Relaxed structures: P63/mmc BN(0001) on P21/m PbTi3O7(001)

9 cells of BN(0001) on 2 of PbTi3O7(001), with [2-1-10] along [1-10]; the film is strained by +1.5% and +1.3% in the plane and +0.5% along its normal. The learned potential PET-MAD placed the film on the substrate, for up to three pairs of terminations. DFT then relaxed up to 6 Å on each side of the interface, with the rest of the substrate held and the rest of the film rigid, and the same atoms of each slab alone.

The interface (54 B, 54 N, 56 O, 8 Pb and 24 Ti atoms), relaxed in r2SCAN+rVV10:
196
Lattice="3.8079 6.5848 0 -3.8079 6.5848 0 0 0 53.76" pbc="T T F"
O -2.853 7.474 6.932
O 0.955 7.474 6.932
O 0.955 3.872 7.411
O 0.955 10.457 7.411
Ti -2.852 5.826 7.659
Ti 0.956 5.826 7.659
O -0.95 5.766 7.952
O 2.858 5.766 7.952
Ti 0.956 2.302 8.209
Ti 0.956 8.887 8.209
O -0.95 1.983 8.791
O -0.95 8.568 8.791
O -2.853 6.561 9.418
O 0.954 6.561 9.418
Ti -0.949 6.417 9.828
Ti 2.859 6.417 9.828
O 0.954 2.863 10.209
O 0.954 9.448 10.209
O -0.948 4.82 10.541
O -0.948 11.405 10.541
Ti -0.954 2.895 10.675
Ti -0.954 9.48 10.675
O -0.953 7.525 11.338
O 2.855 7.525 11.338
O -0.952 3.151 12.498
O -0.952 9.736 12.498
Pb 0.952 4.875 12.749
Pb 0.952 11.46 12.749
Ti -0.952 7.86 13.28
Ti 2.856 7.86 13.28
O -2.856 8.067 13.567
O 0.952 8.067 13.567
O -0.952 6.071 13.768
O 2.856 6.071 13.768
O 0.952 4.048 14.937
O 0.952 10.633 14.937
O -0.952 2.053 15.138
O -0.952 8.638 15.138
Ti 0.952 2.26 15.425
Ti 0.952 8.844 15.425
Pb -0.952 5.244 15.956
Pb 2.856 5.244 15.956
O -2.856 6.969 16.207
O 0.952 6.968 16.207
O 0.952 2.64 17.381
O 0.952 9.225 17.381
Ti -2.856 7.252 18.005
Ti 0.952 7.252 18.005
O -2.856 5.335 18.293
O 0.952 5.335 18.293
O -0.952 7.33 18.409
O 2.856 7.33 18.409
Ti 0.952 3.701 18.973
Ti 0.952 10.285 18.973
O -0.952 3.442 19.435
O -0.952 10.027 19.435
O -2.856 8.203 19.883
O 0.952 8.203 19.883
Ti -0.952 7.944 20.345
Ti 2.856 7.944 20.345
O 0.952 4.314 20.909
O 0.952 10.899 20.909
O -0.952 6.31 21.025
O 2.856 6.31 21.025
Ti -0.952 4.393 21.313
Ti -0.952 10.977 21.313
O -0.952 2.404 21.944
O -0.953 8.988 21.933
O -0.954 4.648 23.114
O -0.951 11.231 23.109
Pb -2.842 6.302 23.671
Pb 0.938 6.298 23.675
Ti -0.954 2.76 23.844
Ti -0.952 9.348 23.841
O 0.945 2.948 24.124
O 0.957 9.531 24.125
O -0.952 7.596 24.547
O 2.856 7.595 24.537
O -0.953 3.624 25.626
O -0.953 10.145 25.597
Ti 0.947 3.713 25.936
Ti 0.955 10.302 25.938
O -2.97 5.596 25.978
O 1.064 5.591 25.979
Pb 2.86 7.027 26.763
Pb -0.95 7.53 26.901
O 1.028 2.42 27.155
O 0.87 9.022 27.166
B -0.862 2.773 30.117
N 0.407 3.501 30.128
B -2.131 4.959 30.111
B 0.407 4.959 30.115
N -0.862 5.694 30.122
N 1.677 5.695 30.095
B -3.401 7.16 30.122
B -0.862 7.157 30.148
B 1.675 7.16 30.125
N -2.131 7.888 30.135
N 0.406 7.888 30.137
N 2.946 7.89 30.122
B -2.134 9.355 30.101
B 0.41 9.355 30.095
N -0.863 10.084 30.087
N 1.677 10.086 30.121
B -0.863 11.544 30.092
N 0.406 12.28 30.091
N -0.868 2.71 33.411
B 0.402 3.441 33.41
N -2.137 4.905 33.41
N 0.402 4.905 33.41
B -0.868 5.636 33.41
B 1.671 5.636 33.41
N -3.406 7.1 33.409
N -0.868 7.1 33.41
N 1.671 7.1 33.41
B -2.137 7.832 33.41
B 0.402 7.832 33.41
B 2.94 7.832 33.41
N -2.137 9.295 33.411
N 0.402 9.295 33.411
B -0.868 10.026 33.41
B 1.671 10.026 33.41
N -0.868 11.49 33.408
B 0.402 12.221 33.41
B -0.872 2.694 36.687
N 0.398 3.425 36.687
B -2.141 4.889 36.687
B 0.398 4.889 36.687
N -0.872 5.62 36.687
N 1.667 5.62 36.687
B -3.41 7.084 36.687
B -0.872 7.084 36.687
B 1.667 7.083 36.687
N -2.141 7.815 36.687
N 0.398 7.815 36.687
N 2.936 7.815 36.687
B -2.141 9.279 36.687
B 0.398 9.278 36.687
N -0.872 10.01 36.687
N 1.667 10.01 36.687
B -0.872 11.473 36.687
N 0.398 12.205 36.687
N -0.872 2.694 39.94
B 0.398 3.425 39.94
N -2.141 4.889 39.94
N 0.398 4.889 39.94
B -0.872 5.62 39.94
B 1.667 5.62 39.94
N -3.41 7.084 39.94
N -0.872 7.084 39.94
N 1.667 7.083 39.94
B -2.141 7.815 39.94
B 0.398 7.815 39.94
B 2.936 7.815 39.94
N -2.141 9.279 39.94
N 0.398 9.278 39.94
B -0.872 10.01 39.94
B 1.667 10.01 39.94
N -0.872 11.473 39.94
B 0.398 12.205 39.94
B -0.864 2.701 43.331
N 0.405 3.433 43.33
B -2.133 4.896 43.331
B 0.405 4.896 43.331
N -0.864 5.628 43.33
N 1.674 5.628 43.33
B -3.402 7.091 43.331
B -0.864 7.091 43.331
B 1.675 7.091 43.331
N -2.134 7.822 43.33
N 0.405 7.822 43.33
N 2.944 7.822 43.33
B -2.133 9.286 43.331
B 0.405 9.286 43.331
N -0.864 10.017 43.33
N 1.674 10.017 43.33
B -0.864 11.481 43.331
N 0.405 12.212 43.33
N -0.86 2.696 46.681
B 0.409 3.428 46.68
N -2.13 4.891 46.681
N 0.409 4.891 46.681
B -0.86 5.622 46.68
B 1.679 5.622 46.68
N -3.399 7.086 46.681
N -0.86 7.086 46.681
N 1.678 7.086 46.681
B -2.129 7.817 46.68
B 0.409 7.817 46.68
B 2.948 7.817 46.68
N -2.13 9.281 46.681
N 0.409 9.281 46.681
B -0.86 10.012 46.68
B 1.679 10.012 46.68
N -0.86 11.476 46.681
B 0.409 12.207 46.68

The strained slab of P63/mmc BN(0001) alone (54 B and 54 N atoms), relaxed in r2SCAN+rVV10:
108
Lattice="3.8079 6.5848 0 -3.8079 6.5848 0 0 0 30.24" pbc="T T F"
B -0.867 2.664 6.753
N 0.402 3.395 6.752
B -2.136 4.857 6.753
B 0.403 4.859 6.753
N -0.868 5.59 6.752
N 1.672 5.59 6.752
B -3.404 7.053 6.754
B -0.867 7.053 6.753
B 1.673 7.053 6.753
N -2.136 7.785 6.752
N 0.402 7.784 6.752
N 2.942 7.785 6.752
B -2.136 9.249 6.753
B 0.402 9.248 6.753
N -0.867 9.98 6.752
N 1.671 9.979 6.752
B -0.867 11.443 6.753
N 0.402 12.174 6.752
N -0.871 2.661 10.109
B 0.398 3.392 10.108
N -2.14 4.856 10.108
N 0.398 4.856 10.108
B -0.871 5.587 10.107
B 1.667 5.587 10.108
N -3.41 7.05 10.108
N -0.871 7.05 10.108
N 1.667 7.051 10.109
B -2.141 7.782 10.108
B 0.398 7.782 10.108
B 2.936 7.782 10.108
N -2.14 9.245 10.108
N 0.398 9.246 10.108
B -0.871 9.977 10.108
B 1.667 9.977 10.107
N -0.871 11.441 10.108
B 0.398 12.171 10.108
B -0.88 2.666 13.494
N 0.389 3.398 13.494
B -2.149 4.861 13.494
B 0.389 4.861 13.494
N -0.88 5.593 13.494
N 1.659 5.593 13.494
B -3.419 7.056 13.494
B -0.88 7.056 13.494
B 1.659 7.056 13.494
N -2.149 7.788 13.494
N 0.389 7.788 13.494
N 2.928 7.788 13.494
B -2.149 9.251 13.494
B 0.389 9.251 13.494
N -0.88 9.983 13.494
N 1.659 9.983 13.494
B -0.88 11.446 13.494
N 0.389 12.178 13.494
N -0.88 2.666 16.747
B 0.389 3.398 16.747
N -2.149 4.861 16.747
N 0.389 4.861 16.747
B -0.88 5.593 16.747
B 1.659 5.593 16.747
N -3.419 7.056 16.747
N -0.88 7.056 16.747
N 1.659 7.056 16.747
B -2.149 7.788 16.747
B 0.389 7.788 16.747
B 2.928 7.788 16.747
N -2.149 9.251 16.747
N 0.389 9.251 16.747
B -0.88 9.983 16.747
B 1.659 9.983 16.747
N -0.88 11.446 16.747
B 0.389 12.178 16.747
B -0.872 2.674 20.138
N 0.397 3.405 20.137
B -2.141 4.869 20.138
B 0.397 4.869 20.138
N -0.873 5.6 20.137
N 1.666 5.6 20.137
B -3.411 7.064 20.138
B -0.872 7.064 20.138
B 1.666 7.064 20.138
N -2.142 7.795 20.137
N 0.397 7.795 20.137
N 2.935 7.795 20.137
B -2.141 9.259 20.138
B 0.397 9.259 20.138
N -0.873 9.99 20.137
N 1.666 9.99 20.137
B -0.872 11.454 20.138
N 0.397 12.185 20.137
N -0.869 2.669 23.488
B 0.401 3.4 23.487
N -2.138 4.864 23.488
N 0.401 4.864 23.488
B -0.868 5.595 23.487
B 1.67 5.595 23.487
N -3.407 7.058 23.488
N -0.869 7.058 23.488
N 1.67 7.058 23.488
B -2.138 7.79 23.487
B 0.401 7.79 23.487
B 2.94 7.79 23.487
N -2.138 9.253 23.488
N 0.401 9.253 23.488
B -0.868 9.985 23.487
B 1.67 9.985 23.487
N -0.869 11.448 23.488
B 0.401 12.18 23.487

The interface (54 B, 54 N, 56 O, 8 Pb and 24 Ti atoms), relaxed in r2SCAN+rVV10:
196
Lattice="3.8079 6.5848 0 -3.8079 6.5848 0 0 0 53.76" pbc="T T F"
O -0.954 7.757 7.055
O 2.854 7.757 7.055
Pb 0.947 2.668 7.308
Pb 0.947 9.253 7.308
O -0.954 4.562 8.214
O -0.954 11.147 8.214
Ti -0.957 6.394 8.261
Ti 2.851 6.394 8.261
O -2.86 6.572 8.552
O 0.948 6.572 8.552
O 0.948 2.515 9.619
O 0.948 9.1 9.619
O -0.955 7.141 10.078
O 2.852 7.141 10.078
Ti -2.859 7.363 10.344
Ti 0.949 7.363 10.344
Pb -0.955 3.824 10.465
Pb -0.955 10.409 10.465
O -2.86 5.472 11.067
O 0.949 5.472 11.067
O -2.859 7.718 12.239
O 0.949 7.718 12.239
Ti -2.856 5.727 12.86
Ti 0.952 5.727 12.86
O 0.952 3.81 13.148
O 0.952 10.395 13.148
O -0.952 5.806 13.264
O 2.856 5.806 13.264
Ti 0.952 2.176 13.828
Ti 0.952 8.76 13.828
O -0.952 1.917 14.29
O -0.952 8.502 14.29
O -2.856 6.678 14.738
O 0.952 6.678 14.738
Ti -0.952 6.419 15.2
Ti 2.856 6.419 15.2
O 0.952 2.789 15.764
O 0.952 9.374 15.764
O -0.952 4.785 15.88
O -0.952 11.37 15.88
Ti -0.952 2.868 16.168
Ti -0.952 9.453 16.168
O -0.952 7.479 16.792
O 2.856 7.479 16.792
O -0.952 3.151 17.966
O -0.952 9.736 17.966
Pb 0.952 4.875 18.217
Pb 0.952 11.46 18.217
Ti -0.952 7.86 18.748
Ti 2.856 7.86 18.748
O -2.856 8.067 19.035
O 0.952 8.067 19.035
O -0.952 6.071 19.236
O 2.856 6.071 19.236
O 0.952 4.048 20.405
O 0.952 10.633 20.405
O -0.952 2.053 20.606
O -0.952 8.638 20.606
Ti 0.952 2.26 20.893
Ti 0.952 8.844 20.893
Pb -0.952 5.244 21.424
Pb 2.856 5.244 21.424
O -2.856 6.969 21.675
O 0.952 6.968 21.675
O 0.951 2.606 22.851
O 0.953 9.191 22.852
Ti -2.856 7.244 23.499
Ti 0.952 7.246 23.498
O -2.853 5.313 23.67
O 0.949 5.313 23.669
O -0.952 7.269 23.961
O 2.856 7.266 23.961
Ti 0.95 3.713 24.37
Ti 0.954 10.298 24.374
O -0.951 3.569 24.804
O -0.953 10.159 24.797
O -2.856 8.135 25.379
O 0.952 8.136 25.38
Ti -0.953 7.793 25.953
Ti 2.857 7.793 25.952
O 0.951 4.324 26.278
O 0.953 10.906 26.279
Ti -0.949 4.259 26.586
Ti -0.954 10.846 26.577
O -0.95 6.235 26.759
O 2.854 6.234 26.757
O -0.946 2.575 27.25
O -0.958 9.166 27.244
N -0.543 4.379 29.881
N 2.001 4.379 29.909
B 0.73 5.116 29.922
N 0.729 2.184 29.989
B -0.543 2.905 29.953
B -1.813 5.116 29.953
N -1.811 6.574 29.996
N 0.728 6.573 29.979
N 3.267 6.575 30.005
B -3.08 7.307 29.999
B -0.541 7.307 30.008
B 1.998 7.307 30.006
N 1.995 8.768 30.036
B -1.807 9.491 29.976
B 0.727 9.493 30.014
N 0.728 10.963 29.955
B -0.539 11.702 29.97
N -0.54 8.767 30.06
B 0.705 2.186 33.288
N -0.564 2.918 33.288
B -0.564 4.38 33.288
B 1.974 4.381 33.288
N -1.833 5.112 33.285
N 0.705 5.112 33.284
B -1.833 6.577 33.287
B 0.705 6.576 33.287
B 3.244 6.577 33.286
N -3.102 7.307 33.288
N -0.563 7.308 33.29
N 1.974 7.308 33.289
B -0.564 8.771 33.288
B 1.974 8.771 33.288
N -1.834 9.502 33.289
N 0.705 9.503 33.29
B 0.705 10.966 33.288
N -0.565 11.697 33.285
N 0.701 2.195 36.565
B -0.568 2.926 36.565
N -0.568 4.39 36.565
N 1.971 4.39 36.565
B -1.837 5.121 36.565
B 0.701 5.121 36.565
N -1.837 6.585 36.565
N 0.701 6.585 36.565
N 3.24 6.585 36.565
B -3.107 7.316 36.565
B -0.568 7.316 36.565
B 1.971 7.316 36.565
N -0.568 8.779 36.565
N 1.971 8.779 36.565
B -1.837 9.511 36.565
B 0.701 9.511 36.565
N 0.701 10.974 36.565
B -0.568 11.706 36.565
B 0.701 2.195 39.818
N -0.568 2.926 39.818
B -0.568 4.39 39.818
B 1.971 4.39 39.818
N -1.837 5.121 39.818
N 0.701 5.121 39.818
B -1.837 6.585 39.818
B 0.701 6.585 39.818
B 3.24 6.585 39.818
N -3.107 7.316 39.818
N -0.568 7.316 39.818
N 1.971 7.316 39.818
B -0.568 8.779 39.818
B 1.971 8.779 39.818
N -1.837 9.511 39.818
N 0.701 9.511 39.818
B 0.701 10.974 39.818
N -0.568 11.706 39.818
N 0.709 2.188 43.208
B -0.56 2.919 43.209
N -0.561 4.382 43.208
N 1.978 4.382 43.208
B -1.83 5.114 43.209
B 0.709 5.114 43.209
N -1.83 6.577 43.208
N 0.709 6.577 43.208
N 3.247 6.577 43.208
B -3.099 7.309 43.209
B -0.56 7.309 43.209
B 1.978 7.309 43.209
N -0.561 8.772 43.208
N 1.978 8.772 43.208
B -1.83 9.504 43.209
B 0.709 9.504 43.209
N 0.709 10.967 43.208
B -0.56 11.699 43.209
B 0.713 2.192 46.558
N -0.557 2.924 46.559
B -0.556 4.387 46.558
B 1.982 4.387 46.558
N -1.826 5.119 46.559
N 0.712 5.119 46.559
B -1.826 6.582 46.558
B 0.713 6.582 46.558
B 3.252 6.582 46.558
N -3.095 7.314 46.559
N -0.557 7.314 46.559
N 1.982 7.314 46.559
B -0.556 8.777 46.558
B 1.982 8.777 46.558
N -1.826 9.509 46.559
N 0.712 9.509 46.559
B 0.713 10.972 46.558
N -0.557 11.704 46.559
